Relaxed structures: Fm-3m LiBr(100) on Cmce Bi2TeO6(010)

2 cells of LiBr(100) on 1 of Bi2TeO6(010), with [010] along [100]; the film is strained by −1.3% and −1.5% in the plane and +1.1% along its normal. The learned potential PET-MAD placed the film on the substrate, for up to three pairs of terminations. DFT then relaxed up to 6 Å on each side of the interface, with the rest of the substrate held and the rest of the film rigid, and the same atoms of each slab alone.

The interface (12 Bi, 14 Br, 14 Li, 36 O and 6 Te atoms), relaxed in r2SCAN+rVV10:
82
Lattice="5.362 0 0 0 5.3732 0 0 0 57.6" pbc="T T F"
O 1.271 0.973 7.182
O 3.954 1.718 7.18
Bi 2.907 0.309 8.231
Bi 0.225 2.377 8.239
O 5.21 0.562 9.504
O 2.529 2.119 9.507
O 4.227 3.772 10.823
O 1.545 4.286 10.822
Te 5.325 0.004 11.313
Te 2.643 2.679 11.314
O 3.744 1.099 11.78
O 1.063 1.587 11.777
O 2.681 3.08 13.15
O 0 4.98 13.15
Bi 0 2.739 14.165
Bi 2.681 5.321 14.165
O 1.341 4.03 15.432
O 4.021 4.03 15.432
O 1.341 1.343 15.471
O 4.021 1.343 15.471
Bi 0 0.052 16.738
Bi 2.681 2.635 16.738
O 2.681 0.393 17.752
O 0 2.293 17.752
O 1.341 4.03 19.133
O 4.021 4.03 19.133
Te 2.681 0 19.574
Te 0 2.687 19.574
O 1.341 1.343 20.016
O 4.021 1.343 20.016
O 0 3.08 21.396
O 2.681 4.98 21.396
Bi 2.681 2.739 22.41
Bi 0 5.321 22.41
O 1.341 1.343 23.716
O 4.021 1.343 23.716
O 1.341 4.03 23.678
O 4.021 4.03 23.678
Bi 2.681 0.052 24.984
Bi 0 2.635 24.984
O 0 0.393 25.998
O 2.681 2.293 25.998
O 4.257 3.821 27.32
O 1.576 4.238 27.321
Te 2.708 2.705 27.821
Te 0.027 5.353 27.821
O 3.851 1.122 28.344
O 1.171 1.563 28.344
O 2.855 3.35 29.579
O 0.173 4.709 29.579
Bi 4.88 2.947 30.936
Bi 2.199 5.108 30.939
O 1.397 3.38 31.798
O 4.078 4.673 31.799
Li 1.638 2.92 33.666
Li 4.32 5.131 33.667
Br 1.604 0.201 33.928
Br 4.285 2.475 33.925
Li 1.647 0.032 36.731
Li 4.327 2.642 36.73
Br 1.641 2.717 36.661
Br 4.322 5.331 36.66
Li 1.646 2.68 39.419
Br 4.327 2.68 39.419
Br 1.646 5.367 39.419
Li 4.327 5.367 39.419
Br 1.646 2.68 42.171
Li 4.327 2.68 42.171
Li 1.646 5.367 42.171
Br 4.327 5.367 42.171
Li 1.646 2.68 44.923
Br 4.327 2.68 44.923
Br 1.646 5.367 44.923
Li 4.327 5.367 44.923
Br 1.651 2.678 47.628
Br 4.332 5.365 47.628
Li 4.34 2.686 47.715
Li 1.659 5.372 47.715
Li 1.644 2.683 50.2
Li 4.325 5.369 50.2
Br 4.325 2.679 50.445
Br 1.644 5.365 50.445

The strained slab of Fm-3m LiBr(100) alone (14 Br and 14 Li atoms), relaxed in r2SCAN+rVV10:
28
Lattice="5.362 0 0 0 5.3732 0 0 0 30.24" pbc="T T F"
Br 4.338 2.675 6.846
Br 1.657 5.362 6.846
Li 1.655 2.677 7.092
Li 4.337 5.364 7.092
Li 4.337 2.678 9.576
Li 1.656 5.364 9.576
Br 1.657 2.676 9.664
Br 4.338 5.362 9.664
Li 1.655 2.677 12.368
Br 4.336 2.677 12.368
Br 1.655 5.363 12.368
Li 4.336 5.363 12.368
Br 1.655 2.677 15.12
Li 4.336 2.677 15.12
Li 1.655 5.363 15.12
Br 4.336 5.363 15.12
Li 1.655 2.677 17.872
Br 4.336 2.677 17.872
Br 1.655 5.363 17.872
Li 4.336 5.363 17.872
Br 1.661 2.675 20.577
Br 4.342 5.361 20.577
Li 4.35 2.682 20.664
Li 1.669 5.369 20.664
Li 1.653 2.679 23.148
Li 4.334 5.366 23.148
Br 4.334 2.675 23.394
Br 1.653 5.362 23.394
